Relaxed surfaces of AgS (Cmcm)

Miller indices refer to the conventional cell with roughly a = 4.2 Å, b = 7.2 Å, c = 17.2 Å. A slab's termination, or an adsorbate's site, needn't be the most stable one. Unless it was free, the lattice is the bulk crystal's, which may come from another functional.

A (100) slab with O added as an adsorbate (30 Ag, 1 O and 30 S atoms), relaxed in r2SCAN with the first 36 atoms held:
61
Lattice="7.3093 0 0 0 17.4828 0 0 0 22.6482" pbc="T T F"
S 5.541 4.371 5.385
S 1.769 13.112 5.385
S 3.616 1.002 6.088
S 3.616 7.739 6.088
S 3.694 9.744 6.088
S 3.694 16.48 6.088
Ag 5.828 2.115 6.435
Ag 5.828 6.627 6.435
Ag 1.481 10.856 6.435
Ag 1.481 15.368 6.435
Ag 0.216 4.371 6.699
Ag 7.093 13.112 6.699
Ag 4.545 4.371 7.679
Ag 2.764 13.112 7.679
S 0.033 1.031 8.032
S 0.033 7.711 8.032
S 7.276 9.772 8.032
S 7.276 16.452 8.032
Ag 2.478 1.894 8.055
Ag 2.478 6.847 8.055
Ag 4.831 10.636 8.055
Ag 4.831 15.588 8.055
S 2.05 4.371 8.174
S 5.259 13.112 8.174
S 3.685 1.017 10.074
Ag 6.106 1.923 10.074
Ag 0.436 4.371 10.074
S 5.324 4.371 10.074
Ag 6.106 6.818 10.074
S 3.685 7.724 10.074
S 3.624 9.758 10.074
Ag 1.204 10.664 10.074
S 1.986 13.112 10.074
Ag 6.873 13.112 10.074
Ag 1.204 15.56 10.074
S 3.624 16.466 10.074
Ag 5.086 15.559 11.865
S 2.08 4.323 11.965
S 5.254 13.077 12.019
S 0.101 1.109 12.122
Ag 2.492 6.801 12.095
S 0.046 7.705 12.115
S 7.287 9.766 12.12
Ag 4.842 10.596 12.092
S 0.07 16.525 12.144
Ag 2.617 1.851 12.254
Ag 4.564 4.34 12.487
Ag 2.745 13.102 12.462
Ag 0.251 4.391 13.451
Ag 7.061 13.08 13.535
Ag 5.828 6.629 13.702
Ag 1.493 10.856 13.721
Ag 5.9 2.125 13.757
Ag 1.438 15.336 13.766
S 3.896 16.335 13.992
S 3.61 7.724 14.065
S 3.696 9.729 14.068
S 3.782 0.855 14.205
S 5.573 4.385 14.774
S 1.797 13.13 14.777
O 4.67 15.706 15.077

A (100) slab with OH added as an adsorbate (30 Ag, 1 H, 1 O and 30 S atoms), relaxed in r2SCAN with the first 36 atoms held:
62
Lattice="7.3093 0 0 0 17.4828 0 0 0 22.6482" pbc="T T F"
S 5.541 4.371 5.385
S 1.769 13.112 5.385
S 3.616 1.002 6.088
S 3.616 7.739 6.088
S 3.694 9.744 6.088
S 3.694 16.48 6.088
Ag 5.828 2.115 6.435
Ag 5.828 6.627 6.435
Ag 1.481 10.856 6.435
Ag 1.481 15.368 6.435
Ag 0.216 4.371 6.699
Ag 7.093 13.112 6.699
Ag 4.545 4.371 7.679
Ag 2.764 13.112 7.679
S 0.033 1.031 8.032
S 0.033 7.711 8.032
S 7.276 9.772 8.032
S 7.276 16.452 8.032
Ag 2.478 1.894 8.055
Ag 2.478 6.847 8.055
Ag 4.831 10.636 8.055
Ag 4.831 15.588 8.055
S 2.05 4.371 8.174
S 5.259 13.112 8.174
S 3.685 1.017 10.074
Ag 6.106 1.923 10.074
Ag 0.436 4.371 10.074
S 5.324 4.371 10.074
Ag 6.106 6.818 10.074
S 3.685 7.724 10.074
S 3.624 9.758 10.074
Ag 1.204 10.664 10.074
S 1.986 13.112 10.074
Ag 6.873 13.112 10.074
Ag 1.204 15.56 10.074
S 3.624 16.466 10.074
S 2.094 4.439 11.953
S 7.266 9.715 12.038
Ag 4.934 10.669 12.007
S 5.249 13.145 11.996
S 0.053 1.022 12.112
Ag 2.487 1.954 12.093
S 0.112 7.647 12.092
Ag 4.834 15.624 12.099
S 7.292 16.443 12.128
Ag 2.644 6.918 12.314
Ag 4.575 4.39 12.483
Ag 2.75 13.077 12.469
Ag 0.254 4.395 13.424
Ag 7.058 13.148 13.501
Ag 5.864 2.12 13.705
Ag 5.867 6.652 13.714
Ag 1.331 10.861 13.667
Ag 1.513 15.352 13.729
S 3.643 9.742 13.992
S 3.629 1.029 14.054
S 3.704 16.504 14.074
S 3.729 7.762 14.412
S 5.59 4.359 14.757
S 1.774 13.055 14.774
O 4.391 10.524 15.241
H 3.702 10.944 15.781

A (100) slab (30 Ag and 30 S atoms), relaxed in r2SCAN with the first 36 atoms held:
60
Lattice="7.3093 0 0 0 17.4828 0 0 0 22.6482" pbc="T T F"
S 5.541 4.371 5.385
S 1.769 13.112 5.385
S 3.616 1.002 6.088
S 3.616 7.739 6.088
S 3.694 9.744 6.088
S 3.694 16.48 6.088
Ag 5.828 2.115 6.435
Ag 5.828 6.627 6.435
Ag 1.481 10.856 6.435
Ag 1.481 15.368 6.435
Ag 0.216 4.371 6.699
Ag 7.093 13.112 6.699
Ag 4.545 4.371 7.679
Ag 2.764 13.112 7.679
S 0.033 1.031 8.032
S 0.033 7.711 8.032
S 7.276 9.772 8.032
S 7.276 16.452 8.032
Ag 2.478 1.894 8.055
Ag 2.478 6.847 8.055
Ag 4.831 10.636 8.055
Ag 4.831 15.588 8.055
S 2.05 4.371 8.174
S 5.259 13.112 8.174
S 3.685 1.017 10.074
Ag 6.106 1.923 10.074
Ag 0.436 4.371 10.074
S 5.324 4.371 10.074
Ag 6.106 6.818 10.074
S 3.685 7.724 10.074
S 3.624 9.758 10.074
Ag 1.204 10.664 10.074
S 1.986 13.112 10.074
Ag 6.873 13.112 10.074
Ag 1.204 15.56 10.074
S 3.624 16.466 10.074
S 2.052 4.371 11.975
S 5.275 13.113 11.989
S 0.036 1.024 12.116
Ag 2.482 1.895 12.093
Ag 2.488 6.846 12.099
S 0.034 7.702 12.121
S 7.274 9.762 12.114
Ag 4.829 10.643 12.089
Ag 4.83 15.587 12.09
S 7.281 16.445 12.123
Ag 4.549 4.37 12.474
Ag 2.778 13.107 12.464
Ag 0.223 4.371 13.458
Ag 7.106 13.111 13.469
Ag 5.833 2.111 13.71
Ag 5.828 6.623 13.725
Ag 1.487 10.851 13.698
Ag 1.497 15.361 13.715
S 3.619 1.004 14.063
S 3.623 7.745 14.067
S 3.702 9.748 14.063
S 3.702 16.482 14.065
S 5.546 4.364 14.766
S 1.79 13.102 14.764
